Relaxed surfaces of Ge6Ga2Zr6Sc3Te (Pmmn)

Miller indices refer to the conventional cell with roughly a = 3.9 Å, b = 3.8 Å, c = 46.9 Å. A slab's termination, or an adsorbate's site, needn't be the most stable one. Unless it was free, the lattice is the bulk crystal's, which may come from another functional.

A (110) slab (16 Ga, 48 Ge, 24 Sc, 8 Te and 48 Zr atoms), relaxed in r2SCAN+rVV10 with the first 72 atoms held:
144
Lattice="5.4712 0 0 0 46.8238 0 0 0 24.5741" pbc="T T F"
Zr 2.75 1.084 10.235
Ge 0.014 1.686 10.235
Ga 2.75 8.48 10.235
Zr 0.014 8.962 10.235
Sc 2.75 11.225 10.235
Ge 0.014 11.718 10.235
Ge 2.75 18.595 10.235
Sc 0.014 19.044 10.235
Sc 2.75 21.257 10.235
Te 0.014 22.049 10.235
Te 2.75 24.774 10.235
Sc 0.014 25.567 10.235
Sc 2.75 27.78 10.235
Ge 0.014 28.229 10.235
Ge 2.75 35.106 10.235
Sc 0.014 35.598 10.235
Zr 2.75 37.862 10.235
Ga 0.014 38.343 10.235
Ge 2.75 45.137 10.235
Zr 0.014 45.74 10.235
Ga 4.132 3.398 11.603
Zr 1.397 3.949 11.603
Zr 4.132 6.15 11.603
Ge 1.397 6.734 11.603
Ge 4.132 13.53 11.603
Zr 1.397 14.013 11.603
Zr 4.132 16.273 11.603
Ge 1.397 16.748 11.603
Ge 4.132 30.075 11.603
Zr 1.397 30.551 11.603
Zr 4.132 32.811 11.603
Ge 1.397 33.293 11.603
Ge 4.132 40.089 11.603
Zr 1.397 40.674 11.603
Zr 4.132 42.875 11.603
Ga 1.397 43.426 11.603
Zr 0.043 1.084 12.971
Ge 2.779 1.686 12.971
Ga 0.043 8.48 12.971
Zr 2.779 8.962 12.971
Sc 0.043 11.225 12.971
Ge 2.779 11.718 12.971
Ge 0.043 18.595 12.971
Sc 2.779 19.044 12.971
Sc 0.043 21.257 12.971
Te 2.779 22.049 12.971
Te 0.043 24.774 12.971
Sc 2.779 25.567 12.971
Sc 0.043 27.78 12.971
Ge 2.779 28.229 12.971
Ge 0.043 35.106 12.971
Sc 2.779 35.598 12.971
Zr 0.043 37.862 12.971
Ga 2.779 38.343 12.971
Ge 0.043 45.137 12.971
Zr 2.779 45.74 12.971
Ga 1.425 3.398 14.339
Zr 4.161 3.949 14.339
Zr 1.425 6.15 14.339
Ge 4.161 6.734 14.339
Ge 1.425 13.53 14.339
Zr 4.161 14.013 14.339
Zr 1.425 16.273 14.339
Ge 4.161 16.748 14.339
Ge 1.425 30.075 14.339
Zr 4.161 30.551 14.339
Zr 1.425 32.811 14.339
Ge 4.161 33.293 14.339
Ge 1.425 40.089 14.339
Zr 4.161 40.674 14.339
Zr 1.425 42.875 14.339
Ga 4.161 43.426 14.339
Te 2.719 21.804 7.131
Te 5.454 25.02 7.131
Ge 2.781 1.686 7.449
Ga 0.053 8.348 7.421
Ge 2.803 11.791 7.442
Ge 0.067 35.033 7.442
Ga 2.789 38.476 7.421
Ge 0.045 45.138 7.449
Ge 0.1 18.443 7.465
Ge 2.835 28.38 7.465
Zr 2.711 9.056 7.615
Sc 5.447 11.158 7.617
Sc 2.764 18.94 7.6
Sc 5.452 21.104 7.576
Sc 2.716 25.72 7.576
Sc 0.028 27.884 7.6
Sc 2.711 35.665 7.617
Zr 5.446 37.767 7.615
Zr 5.445 1.029 7.654
Zr 2.709 45.795 7.654
Ga 1.309 3.424 8.618
Ge 1.344 13.55 8.607
Ge 4.12 16.649 8.606
Ge 1.384 30.175 8.606
Ge 4.08 33.274 8.607
Ga 4.044 43.4 8.618
Ge 4.055 6.689 8.659
Ge 1.319 40.135 8.659
Zr 4.035 3.914 8.924
Zr 1.319 6.185 8.945
Zr 4.078 13.963 8.934
Zr 1.343 32.861 8.934
Zr 4.055 40.639 8.945
Zr 1.299 42.91 8.924
Zr 1.382 16.262 8.957
Zr 4.118 30.562 8.957
Zr 2.849 1.106 15.626
Sc 2.813 21.223 15.644
Sc 0.078 25.6 15.644
Zr 0.114 45.718 15.626
Zr 0.173 8.932 15.67
Sc 2.881 11.257 15.672
Sc 0.122 18.961 15.685
Sc 2.858 27.862 15.685
Sc 0.145 35.567 15.672
Zr 2.909 37.892 15.67
Ge 0.109 1.65 15.902
Ge 2.821 18.535 15.931
Ge 0.085 28.289 15.931
Ge 2.845 45.173 15.902
Ga 2.908 8.451 15.952
Ge 0.118 11.719 15.972
Ge 2.853 35.105 15.972
Ga 0.172 38.373 15.952
Te 0.075 21.864 16.08
Te 2.811 24.96 16.08
Zr 4.24 6.074 16.91
Zr 1.453 14.07 16.925
Zr 4.193 16.184 16.918
Zr 1.458 30.64 16.918
Zr 4.189 32.754 16.925
Zr 1.505 40.749 16.91
Zr 1.446 4.024 16.952
Zr 4.182 42.8 16.952
Ga 4.095 3.323 17.142
Ge 1.43 6.755 17.138
Ge 4.166 40.069 17.138
Ga 1.359 43.5 17.142
Ge 4.126 13.481 17.175
Ge 1.385 16.764 17.19
Ge 4.121 30.059 17.19
Ge 1.391 33.343 17.175

A (110) slab (16 Ga, 48 Ge, 24 Sc, 8 Te and 48 Zr atoms), relaxed in r2SCAN+rVV10 with the first 56 atoms held:
144
Lattice="5.4712 0 0 0 46.8238 0 0 0 28.6773" pbc="T T F"
Zr 0.043 1.084 12.971
Ge 2.779 1.686 12.971
Ga 0.043 8.48 12.971
Zr 2.779 8.962 12.971
Sc 0.043 11.225 12.971
Ge 2.779 11.718 12.971
Ge 0.043 18.595 12.971
Sc 2.779 19.044 12.971
Sc 0.043 21.257 12.971
Te 2.779 22.049 12.971
Te 0.043 24.774 12.971
Sc 2.779 25.567 12.971
Sc 0.043 27.78 12.971
Ge 2.779 28.229 12.971
Ge 0.043 35.106 12.971
Sc 2.779 35.598 12.971
Zr 0.043 37.862 12.971
Ga 2.779 38.343 12.971
Ge 0.043 45.137 12.971
Zr 2.779 45.74 12.971
Ga 1.425 3.398 14.339
Zr 4.161 3.949 14.339
Zr 1.425 6.15 14.339
Ge 4.161 6.734 14.339
Ge 1.425 13.53 14.339
Zr 4.161 14.013 14.339
Zr 1.425 16.273 14.339
Ge 4.161 16.748 14.339
Ge 1.425 30.075 14.339
Zr 4.161 30.551 14.339
Zr 1.425 32.811 14.339
Ge 4.161 33.293 14.339
Ge 1.425 40.089 14.339
Zr 4.161 40.674 14.339
Zr 1.425 42.875 14.339
Ga 4.161 43.426 14.339
Zr 2.808 1.084 15.706
Ge 0.072 1.686 15.706
Ga 2.808 8.48 15.706
Zr 0.072 8.962 15.706
Sc 2.808 11.225 15.706
Ge 0.072 11.718 15.706
Ge 2.808 18.595 15.706
Sc 0.072 19.044 15.706
Sc 2.808 21.257 15.706
Te 0.072 22.049 15.706
Te 2.808 24.774 15.706
Sc 0.072 25.567 15.706
Sc 2.808 27.78 15.706
Ge 0.072 28.229 15.706
Ge 2.808 35.106 15.706
Sc 0.072 35.598 15.706
Zr 2.808 37.862 15.706
Ga 0.072 38.343 15.706
Ge 2.808 45.137 15.706
Zr 0.072 45.74 15.706
Ge 2.783 1.683 7.482
Ge 0.047 45.141 7.482
Zr 5.442 1.03 7.713
Zr 2.706 45.794 7.713
Ga 1.311 3.423 8.62
Ga 4.046 43.401 8.62
Ge 4.121 6.749 8.805
Ge 1.386 40.075 8.805
Zr 4.037 3.964 8.971
Zr 1.326 6.145 9.047
Zr 4.062 40.679 9.047
Zr 1.302 42.859 8.971
Ga 2.672 8.47 9.99
Ga 5.408 38.354 9.99
Ge 0.095 11.786 10.183
Ge 2.831 35.038 10.183
Zr 2.746 1.072 10.266
Ge 0.028 1.724 10.296
Zr 5.401 9.001 10.301
Sc 2.763 11.25 10.337
Sc 0.027 35.574 10.337
Zr 2.665 37.823 10.301
Ge 2.763 45.1 10.296
Zr 0.011 45.752 10.266
Ge 4.14 13.593 11.327
Ge 1.405 33.231 11.327
Ge 1.498 16.8 11.509
Ge 4.233 30.024 11.509
Ga 4.126 3.402 11.644
Zr 1.399 3.972 11.568
Zr 4.126 6.157 11.593
Zr 1.39 40.667 11.593
Zr 4.135 42.851 11.568
Ga 1.39 43.421 11.644
Ge 1.398 6.764 11.651
Zr 1.404 14.031 11.689
Zr 4.172 16.265 11.746
Zr 1.437 30.559 11.746
Zr 4.139 32.793 11.689
Ge 4.134 40.06 11.651
Zr 1.393 3.956 16.983
Zr 4.204 6.135 16.975
Ge 4.19 13.501 17.002
Ge 1.452 16.723 17.028
Ge 4.187 30.101 17.028
Ge 1.454 33.322 17.002
Zr 1.468 40.689 16.975
Zr 4.128 42.868 16.983
Ga 4.06 3.327 17.141
Zr 1.474 13.993 17.068
Zr 4.178 16.249 17.069
Zr 1.442 30.574 17.069
Zr 4.209 32.831 17.068
Ga 1.325 43.497 17.141
Ge 1.463 6.669 17.282
Ge 4.198 40.155 17.282
Zr 2.787 8.942 18.351
Sc 0.137 11.171 18.383
Ge 0.078 18.533 18.391
Ge 2.814 28.291 18.391
Sc 2.873 35.653 18.383
Zr 0.052 37.882 18.351
Ga 5.454 8.323 18.52
Sc 2.823 18.984 18.47
Te 2.808 22.034 18.544
Te 0.072 24.79 18.544
Sc 0.088 27.84 18.47
Ga 2.718 38.501 18.52
Sc 0.069 21.219 18.594
Sc 2.805 25.605 18.594
Ge 2.833 11.665 18.681
Ge 0.097 35.159 18.681
Zr 4.174 13.947 19.618
Zr 1.438 32.877 19.618
Zr 1.445 16.161 19.665
Zr 4.181 30.662 19.665
Ge 1.368 13.417 19.885
Ge 4.103 33.407 19.885
Ge 4.181 16.574 20.059
Ge 1.445 30.25 20.059
Sc 0.062 18.84 21.053
Sc 2.798 27.984 21.053
Ge 2.723 18.317 21.217
Sc 2.853 20.966 21.161
Sc 0.117 25.858 21.161
Ge 5.459 28.506 21.217
Te 0.113 21.684 21.656
Te 2.849 25.14 21.656

A (113) slab (16 Ga, 48 Ge, 24 Sc, 8 Te and 48 Zr atoms), relaxed in r2SCAN+rVV10:
144
Lattice="5.4712 0 0 2.6492 47.5375 0 0 0 25.4083" pbc="T T F"
Ge 6.704 42.282 7.524
Ge 5.403 3.261 7.576
Zr 2.574 2.571 7.752
Ge 5.467 20.251 7.826
Zr 3.891 42.91 7.902
Te 2.609 23.629 8.009
Ge 2.672 37.154 7.978
Ga 4.028 45.686 8.022
Sc 2.658 20.717 8.096
Ge 1.353 15.162 8.183
Zr 6.664 44.929 8.206
Ge 4.069 32.044 8.339
Sc 5.335 37.649 8.27
Sc 5.342 22.851 8.386
Te 5.387 26.835 8.43
Ga 5.225 40.439 8.383
Ga 2.719 9.869 8.56
Zr 4.018 15.631 8.557
Ge 4.018 18.3 8.589
Zr 2.489 39.846 8.648
Zr 6.734 32.518 8.738
Ga 3.949 4.831 8.849
Ge 6.71 35.204 8.777
Zr 5.388 10.457 8.892
Zr 1.28 17.823 8.928
Ge 5.359 13.199 9
Sc 2.652 27.379 9.041
Zr 3.973 34.698 9.072
Sc 2.583 12.659 9.24
Ge 2.64 30.073 9.218
Zr 1.228 5.202 9.341
Sc 5.333 29.608 9.407
Ge 1.246 7.994 9.486
Ge 8.038 47.05 9.578
Zr 3.974 7.477 9.721
Zr 2.654 0.048 9.914
Zr 5.396 2.217 10.168
Ge 2.68 2.791 10.359
Ge 3.982 41.809 10.354
Zr 6.703 42.425 10.392
Sc 5.363 20.366 10.641
Ge 2.632 19.914 10.666
Zr 3.993 44.572 10.714
Ge 5.38 36.679 10.804
Sc 2.638 37.206 10.804
Sc 2.645 22.598 10.92
Ga 6.748 45.14 10.914
Ge 3.991 14.692 11.049
Zr 1.238 15.201 11.045
Te 5.379 23.339 11.174
Ge 6.739 31.524 11.221
Zr 3.99 32.031 11.219
Zr 5.4 39.418 11.161
Ga 5.406 9.474 11.425
Zr 2.655 9.986 11.412
Ga 2.642 39.893 11.382
Zr 4.008 17.418 11.454
Te 2.67 26.053 11.531
Sc 5.411 26.839 11.481
Ge 1.262 17.879 11.626
Zr 6.756 34.238 11.626
Sc 5.373 12.2 11.802
Ge 4.01 34.705 11.781
Ga 1.296 4.269 11.919
Zr 4.044 4.843 11.89
Ge 2.624 12.685 11.984
Sc 2.663 29.042 11.977
Ge 5.38 29.449 12.128
Zr 1.294 6.995 12.282
Ge 4.025 7.562 12.44
Ge 5.351 46.594 12.465
Zr 8.088 47.189 12.507
Zr 2.681 1.765 12.902
Ge 5.418 2.36 12.943
Ge 6.745 41.392 12.968
Zr 4.005 41.959 13.126
Ge 5.39 19.506 13.281
Sc 2.635 19.912 13.431
Ge 2.675 36.269 13.425
Zr 6.726 44.111 13.519
Ga 4.003 44.685 13.49
Ge 1.289 14.249 13.627
Sc 5.396 36.754 13.606
Zr 4.014 14.716 13.783
Ge 4.036 31.076 13.782
Sc 5.359 22.115 13.927
Te 2.629 22.901 13.877
Ga 2.657 9.061 14.026
Zr 6.761 31.536 13.954
Zr 2.643 38.968 13.997
Ga 5.364 39.48 13.983
Zr 5.37 9.536 14.248
Zr 1.308 16.923 14.189
Ge 4.03 17.43 14.187
Te 5.39 25.615 14.235
Zr 4.061 33.753 14.363
Ge 6.779 34.262 14.359
Ga 4.021 3.814 14.494
Sc 2.653 26.356 14.488
Sc 2.661 11.748 14.604
Ge 5.389 12.275 14.604
Zr 1.305 4.382 14.695
Ge 2.666 29.04 14.742
Sc 5.406 28.588 14.767
Zr 4.066 6.529 15.017
Ge 2.619 46.163 15.049
Ge 1.317 7.145 15.054
Zr 5.374 46.737 15.24
Zr 5.466 1.368 15.495
Zr 6.796 41.478 15.688
Ge 2.732 1.904 15.83
Ge 4.052 40.96 15.922
Sc 5.437 19.346 16.001
Zr 4.071 43.752 16.067
Ge 2.659 18.881 16.191
Sc 2.716 36.296 16.168
Zr 1.325 14.256 16.336
Sc 2.647 21.575 16.367
Ge 5.411 35.756 16.408
Zr 4.018 31.131 16.48
Zr 5.381 38.498 16.516
Ge 4.06 13.75 16.631
Ga 6.821 44.123 16.559
Zr 4.036 16.436 16.67
Zr 2.809 9.108 16.76
Ge 6.752 30.654 16.819
Ga 2.58 39.085 16.848
Zr 6.752 33.323 16.852
Ga 5.544 8.516 17.025
Te 5.382 22.119 16.978
Sc 5.428 26.103 17.022
Sc 5.434 11.305 17.138
Ge 1.23 16.91 17.07
Zr 4.106 4.025 17.202
Ge 3.945 33.792 17.225
Sc 2.64 28.237 17.312
Ga 1.271 3.268 17.387
Ge 2.626 11.8 17.43
Te 2.689 25.325 17.399
Zr 1.407 6.045 17.507
Ge 5.302 28.703 17.582
Zr 2.724 46.383 17.656
Ge 5.367 45.693 17.832
Ge 4.066 6.672 17.884
